Relaxed structures from a DFT study of Zr on Ru's site at the coherent twin boundary on (10-12) in Ru (P63/mmc)

They can include metastable forms and reference structures, such as a clean host or a free molecule. Learned potentials proposed many of the starting structures, and made any amorphous part.

A guest at one site (Ru263Zr), relaxed in r2SCAN:
264
Lattice="8.1128 -6.3332 0 8.1128 6.3332 0 0 0 34.8499" pbc="T T T"
Ru 2.703 -0.399 0.45
Ru 5.409 -0.398 0.452
Ru 8.114 -0.397 0.451
Ru 10.816 -0.397 0.451
Ru 13.521 -0.398 0.452
Ru 8.114 5.934 0.45
Ru 5.409 -4.147 0.968
Ru 8.114 -4.147 0.969
Ru 10.816 -4.147 0.969
Ru 5.408 2.186 0.968
Ru 8.112 2.185 0.97
Ru 10.818 2.185 0.97
Ru 4.054 -2.14 2.008
Ru 6.759 -2.139 2.003
Ru 9.465 -2.136 2.012
Ru 12.171 -2.139 2.003
Ru 6.763 4.193 2.008
Ru 9.465 4.193 2.005
Ru 4.055 0.452 2.548
Ru 6.761 0.457 2.545
Ru 12.169 0.457 2.545
Ru 14.875 0.452 2.548
Ru 1.352 0.46 2.553
Ru 9.465 0.455 2.555
Ru 5.409 -3.861 3.595
Ru 8.114 -3.859 3.605
Ru 10.816 -3.859 3.605
Ru 5.408 2.472 3.595
Ru 8.113 2.471 3.604
Ru 10.817 2.471 3.604
Ru 2.704 -1.269 4.096
Ru 5.408 -1.27 4.095
Ru 8.117 -1.273 4.088
Ru 10.813 -1.273 4.088
Ru 13.522 -1.27 4.095
Ru 8.113 5.064 4.096
Ru 1.352 0.72 5.177
Ru 4.054 0.718 5.181
Ru 6.761 0.72 5.177
Ru 9.465 0.7 5.214
Ru 12.168 0.72 5.177
Ru 14.876 0.718 5.181
Ru 4.061 -3.033 5.697
Ru 6.758 -3.046 5.693
Ru 9.465 -3.025 5.726
Ru 12.172 -3.046 5.693
Ru 6.757 3.3 5.697
Ru 9.465 3.295 5.711
Ru 2.701 -1.035 6.682
Ru 5.397 -1.045 6.671
Ru 8.062 -1.049 6.659
Ru 10.867 -1.049 6.659
Ru 13.533 -1.045 6.671
Ru 8.116 5.299 6.682
Ru 8.115 -4.657 7.315
Ru 2.702 1.676 7.315
Ru 5.403 1.713 7.329
Ru 8.075 1.745 7.313
Ru 10.855 1.745 7.313
Ru 13.527 1.713 7.329
Ru 9.465 -2.848 8.64
Ru 4.073 -2.722 8.64
Ru 6.786 -2.731 8.64
Ru 12.144 -2.731 8.64
Ru 1.352 -0.17 8.64
Ru 4.059 -0.151 8.64
Zr 9.465 -0.154 8.64
Ru 14.871 -0.151 8.64
Ru 6.656 -0.146 8.64
Ru 12.274 -0.146 8.64
Ru 6.744 3.611 8.64
Ru 9.465 3.575 8.64
Ru 8.115 -4.657 9.964
Ru 2.702 1.676 9.964
Ru 5.403 1.713 9.951
Ru 8.075 1.745 9.967
Ru 10.855 1.745 9.967
Ru 13.527 1.713 9.951
Ru 2.701 -1.035 10.597
Ru 5.397 -1.045 10.608
Ru 8.062 -1.049 10.621
Ru 10.867 -1.049 10.621
Ru 13.533 -1.045 10.608
Ru 8.116 5.299 10.597
Ru 4.061 -3.033 11.582
Ru 6.758 -3.046 11.586
Ru 9.465 -3.025 11.553
Ru 12.172 -3.046 11.586
Ru 6.757 3.3 11.582
Ru 9.465 3.295 11.568
Ru 1.352 0.72 12.102
Ru 4.054 0.718 12.099
Ru 6.761 0.72 12.102
Ru 9.465 0.7 12.065
Ru 12.168 0.72 12.102
Ru 14.876 0.718 12.099
Ru 2.704 -1.269 13.183
Ru 5.408 -1.27 13.184
Ru 8.117 -1.273 13.191
Ru 10.813 -1.273 13.191
Ru 13.522 -1.27 13.184
Ru 8.113 5.064 13.183
Ru 5.409 -3.861 13.684
Ru 8.114 -3.859 13.674
Ru 10.816 -3.859 13.674
Ru 5.408 2.472 13.684
Ru 8.113 2.471 13.675
Ru 10.817 2.471 13.675
Ru 1.352 0.46 14.726
Ru 4.055 0.452 14.731
Ru 6.761 0.457 14.734
Ru 9.465 0.455 14.724
Ru 12.169 0.457 14.734
Ru 14.875 0.452 14.731
Ru 4.054 -2.14 15.272
Ru 6.759 -2.139 15.276
Ru 9.465 -2.136 15.267
Ru 12.171 -2.139 15.276
Ru 6.763 4.193 15.272
Ru 9.465 4.193 15.274
Ru 5.409 -4.147 16.311
Ru 8.114 -4.147 16.311
Ru 10.816 -4.147 16.311
Ru 5.408 2.186 16.311
Ru 8.112 2.185 16.309
Ru 10.818 2.185 16.309
Ru 2.703 -0.399 16.829
Ru 5.409 -0.398 16.827
Ru 8.114 -0.397 16.828
Ru 10.816 -0.397 16.828
Ru 13.521 -0.398 16.827
Ru 8.114 5.934 16.829
Ru 4.056 -2.419 17.895
Ru 6.761 -2.417 17.894
Ru 9.465 -2.419 17.892
Ru 12.169 -2.417 17.894
Ru 6.761 3.914 17.895
Ru 9.465 3.916 17.893
Ru 6.761 -5.002 18.413
Ru 9.465 -5.003 18.413
Ru 4.056 1.331 18.413
Ru 6.761 1.331 18.412
Ru 9.465 1.332 18.413
Ru 12.169 1.331 18.412
Ru 2.705 -0.677 19.45
Ru 5.409 -0.676 19.449
Ru 8.112 -0.677 19.449
Ru 10.818 -0.677 19.449
Ru 13.521 -0.676 19.449
Ru 8.113 5.656 19.45
Ru 5.409 -3.27 19.989
Ru 8.113 -3.27 19.989
Ru 10.817 -3.27 19.989
Ru 5.408 3.063 19.989
Ru 8.113 3.063 19.989
Ru 10.817 3.063 19.989
Ru 1.352 1.044 21.047
Ru 4.057 1.045 21.046
Ru 6.761 1.044 21.046
Ru 9.465 1.044 21.047
Ru 12.169 1.044 21.046
Ru 14.873 1.045 21.046
Ru 4.057 -1.545 21.54
Ru 6.761 -1.544 21.54
Ru 9.465 -1.545 21.539
Ru 12.169 -1.544 21.54
Ru 6.761 4.788 21.54
Ru 9.465 4.789 21.539
Ru 5.409 -3.535 22.618
Ru 8.113 -3.535 22.617
Ru 10.817 -3.535 22.617
Ru 5.409 2.799 22.618
Ru 8.113 2.798 22.617
Ru 10.817 2.798 22.617
Ru 8.112 -6.116 23.149
Ru 2.705 0.217 23.149
Ru 5.408 0.217 23.148
Ru 8.113 0.217 23.149
Ru 10.817 0.217 23.149
Ru 13.522 0.217 23.148
Ru 4.056 -1.78 24.116
Ru 6.761 -1.779 24.117
Ru 9.465 -1.779 24.116
Ru 12.169 -1.779 24.117
Ru 6.761 4.554 24.116
Ru 9.465 4.553 24.117
Ru 6.761 -4.509 24.756
Ru 9.465 -4.509 24.756
Ru 4.056 1.824 24.756
Ru 6.761 1.823 24.757
Ru 9.465 1.824 24.756
Ru 12.169 1.823 24.757
Ru 5.408 -2.658 26.065
Ru 8.113 -2.658 26.065
Ru 10.817 -2.658 26.065
Ru 2.704 -0.069 26.065
Ru 5.408 -0.069 26.065
Ru 8.113 -0.068 26.065
Ru 10.817 -0.068 26.065
Ru 13.522 -0.069 26.065
Ru 5.409 3.675 26.065
Ru 8.112 3.675 26.065
Ru 10.818 3.675 26.065
Ru 8.113 6.264 26.065
Ru 6.761 -4.509 27.373
Ru 9.465 -4.509 27.373
Ru 4.056 1.824 27.373
Ru 6.761 1.823 27.372
Ru 9.465 1.824 27.373
Ru 12.169 1.823 27.372
Ru 4.056 -1.78 28.013
Ru 6.761 -1.779 28.013
Ru 9.465 -1.779 28.013
Ru 12.169 -1.779 28.013
Ru 6.761 4.554 28.013
Ru 9.465 4.553 28.012
Ru 8.112 -6.116 28.98
Ru 2.705 0.217 28.98
Ru 5.408 0.217 28.981
Ru 8.113 0.217 28.98
Ru 10.817 0.217 28.98
Ru 13.522 0.217 28.981
Ru 5.409 -3.535 29.511
Ru 8.113 -3.535 29.512
Ru 10.817 -3.535 29.512
Ru 5.409 2.799 29.511
Ru 8.113 2.798 29.512
Ru 10.817 2.798 29.512
Ru 4.057 -1.545 30.589
Ru 6.761 -1.544 30.589
Ru 9.465 -1.545 30.59
Ru 12.169 -1.544 30.589
Ru 6.761 4.788 30.589
Ru 9.465 4.789 30.59
Ru 1.352 1.044 31.082
Ru 4.057 1.045 31.084
Ru 6.761 1.044 31.084
Ru 9.465 1.044 31.083
Ru 12.169 1.044 31.084
Ru 14.873 1.045 31.084
Ru 5.409 -3.27 32.14
Ru 8.113 -3.27 32.14
Ru 10.817 -3.27 32.14
Ru 5.408 3.063 32.14
Ru 8.113 3.063 32.141
Ru 10.817 3.063 32.141
Ru 2.705 -0.677 32.679
Ru 5.409 -0.676 32.68
Ru 8.112 -0.677 32.68
Ru 10.818 -0.677 32.68
Ru 13.521 -0.676 32.68
Ru 8.113 5.656 32.679
Ru 6.761 -5.002 33.716
Ru 9.465 -5.003 33.716
Ru 4.056 1.331 33.716
Ru 6.761 1.331 33.717
Ru 9.465 1.332 33.716
Ru 12.169 1.331 33.717
Ru 4.056 -2.419 34.235
Ru 6.761 -2.417 34.236
Ru 9.465 -2.419 34.237
Ru 12.169 -2.417 34.236
Ru 6.761 3.914 34.235
Ru 9.465 3.916 34.236

A guest at one site (Ru263Zr), relaxed in r2SCAN:
264
Lattice="8.1128 -6.3332 0 8.1128 6.3332 0 0 0 34.8499" pbc="T T T"
Ru 2.705 -0.401 0.448
Ru 8.112 5.933 0.448
Ru 5.408 -0.396 0.451
Ru 8.112 -0.396 0.453
Ru 10.818 -0.396 0.453
Ru 13.522 -0.396 0.451
Ru 5.409 -4.145 0.971
Ru 8.112 -4.148 0.966
Ru 10.818 -4.148 0.966
Ru 5.408 2.188 0.971
Ru 8.113 2.186 0.968
Ru 10.817 2.186 0.968
Ru 4.056 -2.139 2.006
Ru 6.761 -2.136 2.005
Ru 9.465 -2.142 2.006
Ru 12.169 -2.136 2.005
Ru 6.761 4.194 2.006
Ru 9.465 4.199 2.01
Ru 1.352 0.457 2.548
Ru 6.759 0.457 2.546
Ru 9.465 0.456 2.55
Ru 12.171 0.457 2.546
Ru 4.058 0.455 2.551
Ru 14.872 0.455 2.551
Ru 5.407 -3.861 3.607
Ru 8.106 -3.862 3.592
Ru 10.824 -3.862 3.592
Ru 5.41 2.472 3.607
Ru 8.111 2.475 3.602
Ru 10.819 2.475 3.602
Ru 2.706 -1.27 4.098
Ru 5.413 -1.273 4.101
Ru 8.111 -1.269 4.095
Ru 10.818 -1.269 4.095
Ru 13.517 -1.273 4.101
Ru 8.111 5.063 4.098
Ru 1.352 0.733 5.181
Ru 4.065 0.717 5.163
Ru 6.76 0.727 5.173
Ru 9.465 0.723 5.178
Ru 12.17 0.727 5.173
Ru 14.865 0.717 5.163
Ru 4.06 -3.032 5.711
Ru 6.771 -3.033 5.719
Ru 9.465 -3.029 5.676
Ru 12.159 -3.033 5.719
Ru 6.757 3.302 5.711
Ru 9.465 3.307 5.708
Ru 2.703 -1.045 6.685
Ru 5.419 -1.041 6.684
Ru 8.1 -1.006 6.669
Ru 10.83 -1.006 6.669
Ru 13.511 -1.041 6.684
Ru 8.115 5.288 6.685
Ru 8.077 -4.73 7.251
Ru 2.741 1.603 7.251
Ru 5.405 1.69 7.325
Ru 8.117 1.717 7.322
Ru 10.813 1.717 7.322
Ru 13.525 1.69 7.325
Ru 4.051 -2.756 8.64
Ru 6.732 -2.729 8.64
Zr 9.465 -2.741 8.64
Ru 12.198 -2.729 8.64
Ru 1.352 -0.153 8.64
Ru 4.061 -0.18 8.64
Ru 14.869 -0.18 8.64
Ru 6.775 -0.142 8.64
Ru 9.465 -0.113 8.64
Ru 12.155 -0.142 8.64
Ru 6.766 3.577 8.64
Ru 9.465 3.592 8.64
Ru 8.077 -4.73 10.028
Ru 2.741 1.603 10.028
Ru 5.405 1.69 9.955
Ru 8.117 1.717 9.957
Ru 10.813 1.717 9.957
Ru 13.525 1.69 9.955
Ru 2.703 -1.045 10.595
Ru 5.419 -1.041 10.595
Ru 8.1 -1.006 10.61
Ru 10.83 -1.006 10.61
Ru 13.511 -1.041 10.595
Ru 8.115 5.288 10.595
Ru 4.06 -3.032 11.568
Ru 6.771 -3.033 11.56
Ru 9.465 -3.029 11.603
Ru 12.159 -3.033 11.56
Ru 6.757 3.302 11.568
Ru 9.465 3.307 11.571
Ru 1.352 0.733 12.099
Ru 4.065 0.717 12.116
Ru 6.76 0.727 12.107
Ru 9.465 0.723 12.101
Ru 12.17 0.727 12.107
Ru 14.865 0.717 12.116
Ru 2.706 -1.27 13.181
Ru 5.413 -1.273 13.179
Ru 8.111 -1.269 13.184
Ru 10.818 -1.269 13.184
Ru 13.517 -1.273 13.179
Ru 8.111 5.063 13.181
Ru 5.407 -3.861 13.672
Ru 8.106 -3.862 13.687
Ru 10.824 -3.862 13.687
Ru 5.41 2.472 13.672
Ru 8.111 2.475 13.678
Ru 10.819 2.475 13.678
Ru 1.352 0.457 14.731
Ru 4.058 0.455 14.728
Ru 6.759 0.457 14.734
Ru 9.465 0.456 14.729
Ru 12.171 0.457 14.734
Ru 14.872 0.455 14.728
Ru 4.056 -2.139 15.273
Ru 6.761 -2.136 15.275
Ru 9.465 -2.142 15.273
Ru 12.169 -2.136 15.275
Ru 6.761 4.194 15.273
Ru 9.465 4.199 15.269
Ru 5.409 -4.145 16.308
Ru 8.112 -4.148 16.314
Ru 10.818 -4.148 16.314
Ru 5.408 2.188 16.308
Ru 8.113 2.186 16.311
Ru 10.817 2.186 16.311
Ru 2.705 -0.401 16.831
Ru 5.408 -0.396 16.828
Ru 8.112 -0.396 16.826
Ru 10.818 -0.396 16.826
Ru 13.522 -0.396 16.828
Ru 8.112 5.933 16.831
Ru 4.057 -2.416 17.893
Ru 6.761 -2.417 17.896
Ru 9.465 -2.417 17.894
Ru 12.169 -2.417 17.896
Ru 6.76 3.917 17.893
Ru 9.465 3.916 17.894
Ru 6.76 -5.001 18.413
Ru 9.465 -5.003 18.414
Ru 4.057 1.332 18.413
Ru 6.761 1.332 18.412
Ru 9.465 1.334 18.411
Ru 12.169 1.332 18.412
Ru 2.705 -0.677 19.451
Ru 5.408 -0.676 19.45
Ru 8.113 -0.676 19.45
Ru 10.817 -0.676 19.45
Ru 13.522 -0.676 19.45
Ru 8.112 5.657 19.451
Ru 5.409 -3.27 19.99
Ru 8.113 -3.27 19.99
Ru 10.817 -3.27 19.99
Ru 5.408 3.063 19.99
Ru 8.112 3.063 19.989
Ru 10.818 3.063 19.989
Ru 1.352 1.045 21.046
Ru 4.057 1.044 21.047
Ru 6.761 1.045 21.045
Ru 9.465 1.045 21.046
Ru 12.169 1.045 21.045
Ru 14.873 1.044 21.047
Ru 4.057 -1.544 21.54
Ru 6.761 -1.544 21.541
Ru 9.465 -1.544 21.54
Ru 12.169 -1.544 21.541
Ru 6.761 4.789 21.54
Ru 9.465 4.789 21.54
Ru 5.408 -3.534 22.618
Ru 8.113 -3.534 22.618
Ru 10.817 -3.534 22.618
Ru 5.409 2.799 22.618
Ru 8.112 2.799 22.618
Ru 10.817 2.799 22.618
Ru 8.113 -6.115 23.15
Ru 2.704 0.218 23.15
Ru 5.408 0.218 23.149
Ru 8.113 0.218 23.149
Ru 10.817 0.218 23.149
Ru 13.522 0.218 23.149
Ru 4.056 -1.779 24.117
Ru 6.761 -1.779 24.117
Ru 9.465 -1.779 24.117
Ru 12.169 -1.779 24.117
Ru 6.761 4.554 24.117
Ru 9.465 4.554 24.117
Ru 6.761 -4.509 24.756
Ru 9.465 -4.508 24.756
Ru 4.056 1.824 24.756
Ru 6.761 1.824 24.756
Ru 9.465 1.824 24.756
Ru 12.169 1.824 24.756
Ru 5.409 -2.657 26.065
Ru 8.112 -2.657 26.065
Ru 10.818 -2.657 26.065
Ru 2.704 -0.069 26.065
Ru 5.409 -0.068 26.065
Ru 8.113 -0.068 26.065
Ru 10.817 -0.068 26.065
Ru 13.521 -0.068 26.065
Ru 5.408 3.676 26.065
Ru 8.113 3.676 26.065
Ru 10.817 3.676 26.065
Ru 8.113 6.265 26.065
Ru 6.761 -4.509 27.373
Ru 9.465 -4.508 27.374
Ru 4.056 1.824 27.373
Ru 6.761 1.824 27.373
Ru 9.465 1.824 27.373
Ru 12.169 1.824 27.373
Ru 4.056 -1.779 28.012
Ru 6.761 -1.779 28.013
Ru 9.465 -1.779 28.012
Ru 12.169 -1.779 28.013
Ru 6.761 4.554 28.012
Ru 9.465 4.554 28.013
Ru 8.113 -6.115 28.98
Ru 2.704 0.218 28.98
Ru 5.408 0.218 28.98
Ru 8.113 0.218 28.98
Ru 10.817 0.218 28.98
Ru 13.522 0.218 28.98
Ru 5.408 -3.534 29.511
Ru 8.113 -3.534 29.511
Ru 10.817 -3.534 29.511
Ru 5.409 2.799 29.511
Ru 8.112 2.799 29.511
Ru 10.817 2.799 29.511
Ru 4.057 -1.544 30.589
Ru 6.761 -1.544 30.589
Ru 9.465 -1.544 30.589
Ru 12.169 -1.544 30.589
Ru 6.761 4.789 30.589
Ru 9.465 4.789 30.589
Ru 1.352 1.045 31.083
Ru 4.057 1.044 31.083
Ru 6.761 1.045 31.084
Ru 9.465 1.045 31.084
Ru 12.169 1.045 31.084
Ru 14.873 1.044 31.083
Ru 5.409 -3.27 32.139
Ru 8.113 -3.27 32.139
Ru 10.817 -3.27 32.139
Ru 5.408 3.063 32.139
Ru 8.112 3.063 32.14
Ru 10.818 3.063 32.14
Ru 2.705 -0.677 32.678
Ru 5.408 -0.676 32.679
Ru 8.113 -0.676 32.679
Ru 10.817 -0.676 32.679
Ru 13.522 -0.676 32.679
Ru 8.112 5.657 32.678
Ru 6.76 -5.001 33.716
Ru 9.465 -5.003 33.715
Ru 4.057 1.332 33.716
Ru 6.761 1.332 33.717
Ru 9.465 1.334 33.718
Ru 12.169 1.332 33.717
Ru 4.057 -2.416 34.236
Ru 6.761 -2.417 34.233
Ru 9.465 -2.417 34.235
Ru 12.169 -2.417 34.233
Ru 6.76 3.917 34.236
Ru 9.465 3.916 34.235

A guest at one site (Ru263Zr), relaxed in r2SCAN:
264
Lattice="8.1128 -6.3332 0 8.1128 6.3332 0 0 0 34.8499" pbc="T T T"
Ru 2.706 -0.408 0.442
Ru 5.409 -0.409 0.448
Ru 8.113 -0.407 0.449
Ru 10.817 -0.409 0.448
Ru 13.519 -0.408 0.442
Ru 8.113 5.926 0.448
Ru 5.409 -4.154 0.956
Ru 8.113 -4.156 0.965
Ru 10.816 -4.154 0.956
Ru 5.409 2.172 0.966
Ru 8.113 2.18 0.972
Ru 10.817 2.172 0.966
Ru 4.055 -2.152 1.993
Ru 12.171 -2.152 1.993
Ru 6.76 -2.147 2.005
Ru 9.465 -2.147 2.005
Ru 6.762 4.184 2.003
Ru 9.463 4.184 2.003
Ru 1.349 0.441 2.531
Ru 4.063 0.44 2.548
Ru 6.758 0.447 2.544
Ru 9.467 0.447 2.544
Ru 12.162 0.44 2.548
Ru 14.876 0.441 2.531
Ru 5.396 -3.879 3.577
Ru 8.113 -3.878 3.595
Ru 10.83 -3.879 3.577
Ru 5.413 2.463 3.608
Ru 8.113 2.46 3.6
Ru 10.813 2.463 3.608
Ru 2.708 -1.292 4.086
Ru 5.401 -1.277 4.097
Ru 8.113 -1.283 4.107
Ru 10.824 -1.277 4.097
Ru 13.517 -1.292 4.086
Ru 8.113 5.056 4.114
Ru 1.375 0.687 5.144
Ru 14.85 0.687 5.144
Ru 4.06 0.705 5.18
Ru 6.766 0.701 5.188
Ru 9.46 0.701 5.188
Ru 12.166 0.705 5.18
Ru 6.713 -3.018 5.634
Ru 9.512 -3.018 5.634
Ru 4.058 -3.039 5.705
Ru 12.167 -3.039 5.705
Ru 6.764 3.283 5.698
Ru 9.462 3.283 5.698
Ru 8.113 -1.089 6.699
Ru 2.701 -1.036 6.674
Ru 5.413 -1.04 6.7
Ru 10.812 -1.04 6.7
Ru 13.525 -1.036 6.674
Ru 8.113 5.256 6.694
Zr 8.113 -4.529 7.327
Ru 2.774 1.695 7.337
Ru 5.408 1.696 7.331
Ru 8.113 1.71 7.338
Ru 10.817 1.696 7.331
Ru 13.452 1.695 7.337
Ru 4.036 -2.759 8.647
Ru 12.19 -2.759 8.647
Ru 1.391 -0.165 8.644
Ru 4.038 -0.168 8.647
Ru 12.188 -0.168 8.647
Ru 14.835 -0.165 8.644
Ru 6.786 -0.132 8.638
Ru 9.44 -0.132 8.638
Ru 6.768 3.574 8.657
Ru 9.457 3.574 8.657
Ru 6.706 -2.673 8.798
Ru 9.52 -2.673 8.798
Ru 8.113 -4.683 10.048
Ru 2.704 1.693 9.958
Ru 5.408 1.692 9.967
Ru 8.113 1.704 9.963
Ru 10.818 1.692 9.967
Ru 13.521 1.693 9.958
Ru 2.707 -1.024 10.618
Ru 5.419 -1.004 10.604
Ru 8.113 -1.03 10.601
Ru 10.806 -1.004 10.604
Ru 13.518 -1.024 10.618
Ru 8.113 5.33 10.587
Ru 4.06 -3.02 11.57
Ru 6.753 -3.017 11.573
Ru 9.473 -3.017 11.573
Ru 12.166 -3.02 11.57
Ru 6.764 3.317 11.563
Ru 9.462 3.317 11.563
Ru 1.363 0.722 12.123
Ru 4.056 0.734 12.103
Ru 6.758 0.738 12.111
Ru 9.467 0.738 12.111
Ru 12.17 0.734 12.103
Ru 14.863 0.722 12.123
Ru 2.706 -1.258 13.182
Ru 5.408 -1.257 13.182
Ru 8.113 -1.26 13.176
Ru 10.818 -1.257 13.182
Ru 13.519 -1.258 13.182
Ru 8.113 5.067 13.183
Ru 8.113 -3.852 13.682
Ru 5.407 -3.844 13.681
Ru 10.819 -3.844 13.681
Ru 5.41 2.483 13.674
Ru 8.113 2.491 13.67
Ru 10.815 2.483 13.674
Ru 1.353 0.464 14.739
Ru 4.057 0.463 14.735
Ru 6.762 0.465 14.734
Ru 9.464 0.465 14.734
Ru 12.169 0.463 14.735
Ru 14.872 0.464 14.739
Ru 4.057 -2.129 15.273
Ru 6.761 -2.131 15.272
Ru 9.465 -2.131 15.272
Ru 12.169 -2.129 15.273
Ru 6.761 4.203 15.275
Ru 9.465 4.203 15.275
Ru 5.409 -4.138 16.311
Ru 8.113 -4.138 16.31
Ru 10.817 -4.138 16.311
Ru 5.409 2.198 16.307
Ru 8.113 2.192 16.311
Ru 10.817 2.198 16.307
Ru 2.705 -0.388 16.828
Ru 5.409 -0.389 16.829
Ru 8.113 -0.387 16.826
Ru 10.817 -0.389 16.829
Ru 13.521 -0.388 16.828
Ru 8.113 5.942 16.831
Ru 4.056 -2.411 17.894
Ru 6.761 -2.41 17.893
Ru 9.465 -2.41 17.893
Ru 12.17 -2.411 17.894
Ru 6.76 3.923 17.893
Ru 9.466 3.923 17.893
Ru 6.761 -4.995 18.413
Ru 9.465 -4.995 18.413
Ru 4.057 1.337 18.413
Ru 6.76 1.337 18.413
Ru 9.465 1.337 18.413
Ru 12.168 1.337 18.413
Ru 5.409 -0.67 19.448
Ru 8.113 -0.671 19.449
Ru 10.817 -0.67 19.448
Ru 8.113 5.662 19.45
Ru 2.704 -0.671 19.45
Ru 13.522 -0.671 19.45
Ru 5.409 -3.265 19.989
Ru 8.113 -3.264 19.988
Ru 10.817 -3.265 19.989
Ru 5.408 3.069 19.988
Ru 8.113 3.068 19.989
Ru 10.817 3.069 19.988
Ru 1.352 1.049 21.045
Ru 4.057 1.05 21.045
Ru 6.76 1.05 21.045
Ru 9.465 1.05 21.045
Ru 12.169 1.05 21.045
Ru 14.873 1.049 21.045
Ru 4.057 -1.541 21.539
Ru 6.761 -1.541 21.539
Ru 9.465 -1.541 21.539
Ru 12.169 -1.541 21.539
Ru 6.761 4.792 21.539
Ru 9.465 4.792 21.539
Ru 5.409 -3.531 22.616
Ru 8.113 -3.531 22.617
Ru 10.817 -3.531 22.616
Ru 5.409 2.802 22.616
Ru 8.113 2.802 22.616
Ru 10.817 2.802 22.616
Ru 8.113 -6.113 23.146
Ru 2.704 0.22 23.147
Ru 5.409 0.22 23.146
Ru 8.113 0.22 23.147
Ru 10.817 0.22 23.146
Ru 13.521 0.22 23.147
Ru 4.056 -1.776 24.116
Ru 6.761 -1.777 24.115
Ru 9.465 -1.777 24.115
Ru 12.169 -1.776 24.116
Ru 6.76 4.557 24.115
Ru 9.465 4.557 24.115
Ru 6.761 -4.51 24.754
Ru 9.465 -4.51 24.754
Ru 4.056 1.823 24.755
Ru 6.761 1.823 24.754
Ru 9.465 1.823 24.754
Ru 12.169 1.823 24.755
Ru 5.409 -2.659 26.061
Ru 8.113 -2.659 26.061
Ru 10.817 -2.659 26.061
Ru 2.704 -0.071 26.061
Ru 5.409 -0.071 26.064
Ru 8.113 -0.07 26.061
Ru 10.817 -0.071 26.064
Ru 13.521 -0.071 26.061
Ru 5.409 3.673 26.061
Ru 8.113 3.674 26.061
Ru 10.817 3.673 26.061
Ru 8.113 6.263 26.064
Ru 6.761 -4.511 27.37
Ru 9.465 -4.511 27.37
Ru 4.056 1.821 27.37
Ru 6.761 1.821 27.371
Ru 9.465 1.821 27.371
Ru 12.169 1.821 27.37
Ru 4.056 -1.784 28.009
Ru 6.761 -1.785 28.01
Ru 9.465 -1.785 28.01
Ru 12.169 -1.784 28.009
Ru 6.76 4.549 28.01
Ru 9.465 4.549 28.01
Ru 8.113 -6.122 28.975
Ru 2.704 0.213 28.976
Ru 5.409 0.212 28.975
Ru 8.113 0.213 28.977
Ru 10.817 0.212 28.975
Ru 13.521 0.213 28.976
Ru 5.409 -3.54 29.508
Ru 8.113 -3.54 29.508
Ru 10.817 -3.54 29.508
Ru 5.409 2.793 29.508
Ru 8.113 2.792 29.507
Ru 10.817 2.793 29.508
Ru 4.057 -1.551 30.585
Ru 6.761 -1.551 30.586
Ru 9.464 -1.551 30.586
Ru 12.169 -1.551 30.585
Ru 6.761 4.782 30.585
Ru 9.465 4.782 30.585
Ru 1.352 1.037 31.079
Ru 4.057 1.038 31.079
Ru 6.76 1.037 31.079
Ru 9.465 1.037 31.079
Ru 12.169 1.038 31.079
Ru 14.873 1.037 31.079
Ru 5.409 -3.277 32.137
Ru 8.113 -3.277 32.135
Ru 10.817 -3.277 32.137
Ru 5.409 3.056 32.135
Ru 8.113 3.055 32.137
Ru 10.817 3.056 32.135
Ru 2.703 -0.684 32.674
Ru 5.409 -0.686 32.675
Ru 8.113 -0.682 32.677
Ru 10.816 -0.686 32.675
Ru 13.523 -0.684 32.674
Ru 8.113 5.648 32.675
Ru 6.762 -5.011 33.71
Ru 9.464 -5.011 33.71
Ru 4.057 1.322 33.711
Ru 6.762 1.322 33.713
Ru 9.464 1.322 33.713
Ru 12.168 1.322 33.711
Ru 4.056 -2.429 34.229
Ru 6.761 -2.427 34.232
Ru 9.465 -2.427 34.232
Ru 12.17 -2.429 34.229
Ru 6.761 3.905 34.23
Ru 9.465 3.905 34.23
